Relaxed structures: R-3m GeSb2Te4(0001) on P63/mmc BaAgSb(0001)

8 cells of GeSb2Te4(0001) on 6 of BaAgSb(0001), with [1-210] along [01-10]; the film is strained by −1.5% and −1.5% in the plane and +1.7% along its normal. The learned potential PET-MAD placed the film on the substrate, for up to three pairs of terminations. DFT then relaxed up to 6 Å on each side of the interface, with the rest of the substrate held and the rest of the film rigid, and the same atoms of each slab alone.

The interface (30 Ag, 30 Ba, 16 Ge, 62 Sb and 64 Te atoms), relaxed in r2SCAN+rVV10:
202
Lattice="-7.2661 -4.1951 0 7.2661 -12.5853 0 0 0 64" pbc="T T F"
Ba 7.148 -12.65 6.915
Ba 4.726 -8.455 6.915
Ba 2.304 -4.26 6.915
Sb 0.002 -13.981 8.701
Ag 0.064 -11.15 8.742
Sb -2.42 -9.786 8.701
Ag -2.358 -6.955 8.742
Sb -4.843 -5.591 8.701
Ag -4.78 -2.76 8.742
Sb 2.432 -9.781 8.941
Sb 0.01 -5.586 8.941
Sb -2.412 -1.391 8.941
Ag 4.799 -11.213 8.982
Ag 2.377 -7.018 8.982
Ag -0.045 -2.823 8.982
Ba 2.393 -12.599 11.107
Ba -0.029 -8.404 11.107
Ba -2.451 -4.209 11.107
Ba 0.022 -16.766 11.162
Ba -2.4 -12.571 11.162
Ba -4.822 -8.376 11.162
Ag 0 -13.984 13.448
Sb 0 -11.187 13.448
Sb 4.844 -11.187 13.448
Ag -2.422 -9.789 13.448
Ag 2.422 -9.789 13.448
Sb -2.422 -6.992 13.448
Sb 2.422 -6.992 13.448
Ag -4.844 -5.593 13.448
Ag 0 -5.594 13.448
Sb -4.844 -2.797 13.448
Sb 0 -2.797 13.448
Ag -2.422 -1.398 13.448
Ba 2.422 -12.585 15.751
Ba 0 -8.39 15.751
Ba 4.844 -8.39 15.751
Ba -2.422 -4.195 15.751
Ba 2.422 -4.195 15.751
Ba 0 0 15.751
Sb 0 -13.984 18.052
Ag 0 -11.187 18.052
Ag 4.844 -11.187 18.052
Sb -2.422 -9.789 18.052
Sb 2.422 -9.789 18.052
Ag -2.422 -6.992 18.052
Ag 2.422 -6.992 18.052
Sb -4.844 -5.593 18.052
Sb 0 -5.594 18.052
Ag -4.844 -2.797 18.052
Ag 0 -2.797 18.052
Sb -2.422 -1.398 18.052
Ba 2.422 -12.585 20.355
Ba 0 -8.39 20.355
Ba 4.844 -8.39 20.355
Ba -2.422 -4.195 20.355
Ba 2.422 -4.195 20.355
Ba 0 0 20.355
Ag 0 -13.984 22.657
Sb 0 -11.187 22.657
Sb 4.844 -11.187 22.657
Ag -2.422 -9.789 22.657
Ag 2.422 -9.789 22.657
Sb -2.422 -6.992 22.657
Sb 2.422 -6.992 22.657
Ag -4.844 -5.593 22.657
Ag 0 -5.594 22.657
Sb -4.844 -2.797 22.657
Sb 0 -2.797 22.657
Ag -2.422 -1.398 22.657
Ba -2.409 -4.177 24.926
Ba 2.43 -12.565 24.974
Ba 7.226 -12.578 25.016
Ba 0.02 -8.394 24.964
Ba 4.826 -8.399 25.039
Ba 2.407 -4.225 25.006
Sb -4.87 -5.602 27.117
Ag 2.387 -15.377 27.189
Ag -2.441 -7.021 27.155
Sb -0.007 -13.969 27.256
Sb 4.835 -13.961 27.332
Ag -0.011 -11.184 27.253
Sb -2.42 -9.796 27.257
Sb 0.016 -5.601 27.289
Ag 4.887 -11.145 27.43
Sb 2.425 -9.773 27.369
Ag 2.471 -6.964 27.416
Ag 0.028 -2.773 27.356
Ba -2.518 -4.28 29.157
Ba 2.36 -12.584 29.431
Ba -0.067 -8.387 29.42
Te -2.505 -12.404 32.117
Te 1.148 -10.363 32.142
Te -2.519 -8.177 32.129
Te 1.118 -6.112 32.127
Te 1.131 -14.56 32.173
Te 4.789 -12.425 32.159
Te -6.141 -6.1 32.164
Te -2.493 -4.002 32.455
Sb -1.349 -14.434 33.906
Sb 2.374 -12.467 33.937
Sb -1.317 -10.328 33.892
Sb 2.367 -8.172 33.897
Sb -4.966 -8.149 33.921
Sb -1.246 -6.2 33.977
Sb -4.99 -4.029 34.019
Sb -1.238 -1.85 34.014
Te 3.552 -14.503 35.943
Te -0.087 -12.401 35.911
Te -3.707 -10.327 35.897
Te 3.553 -10.311 35.917
Te -0.062 -8.245 35.949
Te -3.713 -6.134 35.93
Te -0.067 -4.018 35.929
Te -0.094 -16.568 35.987
Ge 1.126 -14.497 37.666
Ge -2.507 -12.399 37.666
Ge 4.759 -12.399 37.666
Ge 1.126 -10.302 37.666
Ge -2.507 -8.204 37.666
Ge -6.14 -6.107 37.666
Ge 1.126 -6.107 37.666
Ge -2.507 -4.009 37.666
Te -1.295 -14.498 39.379
Te 2.338 -12.401 39.379
Te -1.295 -10.303 39.379
Te -4.928 -8.206 39.379
Te 2.338 -8.206 39.379
Te -1.295 -6.108 39.379
Te -4.928 -4.011 39.379
Te -1.295 -1.913 39.379
Sb -0.087 -16.595 41.418
Sb 3.546 -14.498 41.418
Sb -0.087 -12.4 41.418
Sb -3.72 -10.303 41.418
Sb 3.546 -10.303 41.418
Sb -0.087 -8.205 41.418
Sb -3.72 -6.108 41.418
Sb -0.087 -4.01 41.418
Te 1.126 -14.499 43.145
Te -2.507 -12.401 43.145
Te 4.759 -12.401 43.145
Te 1.126 -10.304 43.145
Te -2.507 -8.206 43.145
Te -6.141 -6.109 43.145
Te 1.126 -6.109 43.145
Te -2.507 -4.011 43.145
Te -1.292 -14.497 46.161
Te 2.342 -12.4 46.161
Te -1.292 -10.302 46.161
Te -4.925 -8.205 46.161
Te 2.341 -8.205 46.161
Te -1.292 -6.107 46.161
Te -4.925 -4.009 46.161
Te -1.292 -1.912 46.161
Sb -0.082 -16.591 47.89
Sb 3.551 -14.494 47.89
Sb -0.082 -12.396 47.89
Sb -3.715 -10.299 47.89
Sb 3.551 -10.299 47.89
Sb -0.082 -8.201 47.89
Sb -3.715 -6.104 47.89
Sb -0.082 -4.006 47.89
Te 1.129 -14.498 49.93
Te -2.504 -12.4 49.93
Te 4.762 -12.4 49.93
Te 1.129 -10.303 49.93
Te -2.504 -8.205 49.93
Te -6.138 -6.108 49.93
Te 1.129 -6.108 49.93
Te -2.504 -4.01 49.93
Ge -1.296 -14.497 51.643
Ge 2.337 -12.399 51.643
Ge -1.296 -10.302 51.643
Ge -4.929 -8.204 51.643
Ge 2.337 -8.204 51.643
Ge -1.296 -6.107 51.643
Ge -4.929 -4.009 51.643
Ge -1.296 -1.912 51.643
Te -0.083 -16.594 53.324
Te 3.55 -14.496 53.324
Te -0.083 -12.399 53.324
Te -3.717 -10.301 53.324
Te 3.55 -10.301 53.324
Te -0.083 -8.204 53.324
Te -3.716 -6.106 53.324
Te -0.083 -4.009 53.324
Sb 1.13 -14.495 55.363
Sb -2.504 -12.397 55.363
Sb 4.763 -12.397 55.363
Sb 1.129 -10.299 55.363
Sb -2.504 -8.202 55.363
Sb -6.137 -6.104 55.363
Sb 1.129 -6.104 55.363
Sb -2.504 -4.007 55.363
Te -1.295 -14.499 57.09
Te 2.338 -12.402 57.09
Te -1.295 -10.304 57.09
Te -4.928 -8.207 57.09
Te 2.338 -8.207 57.09
Te -1.295 -6.109 57.09
Te -4.928 -4.012 57.09
Te -1.295 -1.914 57.09

The strained slab of R-3m GeSb2Te4(0001) alone (16 Ge, 32 Sb and 64 Te atoms), relaxed in r2SCAN+rVV10:
112
Lattice="-7.2661 -4.1951 0 7.2661 -12.5853 0 0 0 38.4" pbc="T T F"
Te 1.132 -14.508 6.76
Te -2.501 -12.411 6.761
Te 4.765 -12.411 6.76
Te 1.132 -10.313 6.761
Te -2.501 -8.214 6.761
Te -6.134 -6.117 6.76
Te 1.132 -6.117 6.761
Te -2.501 -4.02 6.76
Sb -1.299 -14.493 8.486
Sb 2.334 -12.395 8.486
Sb -1.3 -10.296 8.486
Sb -4.932 -8.198 8.486
Sb 2.334 -8.199 8.487
Sb -1.299 -6.101 8.486
Sb -4.932 -4.005 8.486
Sb -1.299 -1.907 8.486
Te -0.081 -16.604 10.514
Te 3.552 -14.507 10.514
Te -0.081 -12.409 10.514
Te -3.714 -10.311 10.514
Te 3.552 -10.312 10.514
Te -0.081 -8.214 10.514
Te -3.714 -6.116 10.515
Te -0.081 -4.019 10.514
Ge 1.123 -14.496 12.215
Ge -2.51 -12.399 12.215
Ge 4.756 -12.399 12.215
Ge 1.123 -10.301 12.215
Ge -2.51 -8.204 12.215
Ge -6.143 -6.106 12.215
Ge 1.123 -6.106 12.215
Ge -2.51 -4.008 12.215
Te -1.298 -14.498 13.928
Te 2.335 -12.4 13.928
Te -1.298 -10.303 13.928
Te -4.931 -8.205 13.928
Te 2.335 -8.205 13.928
Te -1.298 -6.108 13.928
Te -4.931 -4.01 13.928
Te -1.298 -1.912 13.928
Sb -0.09 -16.595 15.966
Sb 3.543 -14.497 15.966
Sb -0.09 -12.4 15.966
Sb -3.723 -10.302 15.966
Sb 3.543 -10.302 15.966
Sb -0.09 -8.205 15.966
Sb -3.723 -6.107 15.966
Sb -0.09 -4.01 15.966
Te 1.123 -14.498 17.694
Te -2.51 -12.401 17.694
Te 4.756 -12.401 17.694
Te 1.123 -10.303 17.694
Te -2.51 -8.206 17.694
Te -6.143 -6.108 17.694
Te 1.123 -6.108 17.694
Te -2.51 -4.011 17.694
Te -1.295 -14.497 20.709
Te 2.339 -12.399 20.709
Te -1.295 -10.302 20.709
Te -4.928 -8.204 20.709
Te 2.339 -8.204 20.709
Te -1.294 -6.106 20.709
Te -4.928 -4.009 20.709
Te -1.295 -1.911 20.709
Sb -0.085 -16.591 22.439
Sb 3.548 -14.493 22.439
Sb -0.085 -12.396 22.439
Sb -3.718 -10.298 22.439
Sb 3.548 -10.298 22.439
Sb -0.085 -8.201 22.439
Sb -3.718 -6.103 22.439
Sb -0.085 -4.005 22.439
Te 1.126 -14.497 24.479
Te -2.507 -12.4 24.479
Te 4.759 -12.4 24.479
Te 1.126 -10.302 24.479
Te -2.507 -8.205 24.479
Te -6.14 -6.107 24.479
Te 1.126 -6.107 24.479
Te -2.507 -4.009 24.479
Ge -1.299 -14.496 26.192
Ge 2.334 -12.399 26.192
Ge -1.299 -10.301 26.192
Ge -4.932 -8.204 26.192
Ge 2.334 -8.204 26.192
Ge -1.299 -6.106 26.192
Ge -4.932 -4.008 26.192
Ge -1.299 -1.911 26.192
Te -0.086 -16.593 27.872
Te 3.547 -14.496 27.872
Te -0.086 -12.398 27.872
Te -3.719 -10.301 27.872
Te 3.547 -10.301 27.872
Te -0.086 -8.203 27.872
Te -3.719 -6.106 27.872
Te -0.086 -4.008 27.872
Sb 1.127 -14.494 29.912
Sb -2.506 -12.396 29.912
Sb 4.76 -12.396 29.912
Sb 1.127 -10.299 29.912
Sb -2.507 -8.201 29.912
Sb -6.14 -6.104 29.912
Sb 1.127 -6.104 29.912
Sb -2.506 -4.006 29.912
Te -1.298 -14.499 31.638
Te 2.335 -12.401 31.638
Te -1.298 -10.303 31.638
Te -4.931 -8.206 31.638
Te 2.335 -8.206 31.638
Te -1.298 -6.109 31.638
Te -4.931 -4.011 31.638
Te -1.298 -1.913 31.638
